Relaxed surfaces of In2ZnTeS3 (Pm)

Miller indices refer to the conventional cell with roughly a = 6.8 Å, b = 4.0 Å, c = 13.5 Å, beta = 106.5°. A slab's termination, or an adsorbate's site, needn't be the most stable one. Unless it was free, the lattice is the bulk crystal's, which may come from another functional.

A (001) slab (4 In, 6 S, 2 Te and 2 Zn atoms), relaxed in r2SCAN+rVV10 with the first 6 atoms held:
14
Lattice="3.9927 0 0 0 6.9185 0 0 0 24.0499" pbc="T T F"
S 0 2.291 10.958
S 1.996 5.786 10.959
In 0 0.002 12.299
In 1.996 3.464 12.288
S 1.996 1.151 13.627
S 0 4.624 13.616
Te 0 0.155 7.161
Te 1.996 3.311 7.37
In 1.996 5.759 8.437
Zn 0 2.318 8.632
Zn 0 4.579 16.003
In 1.996 1.205 16.162
S 1.996 3.584 16.778
S 0 6.819 16.879
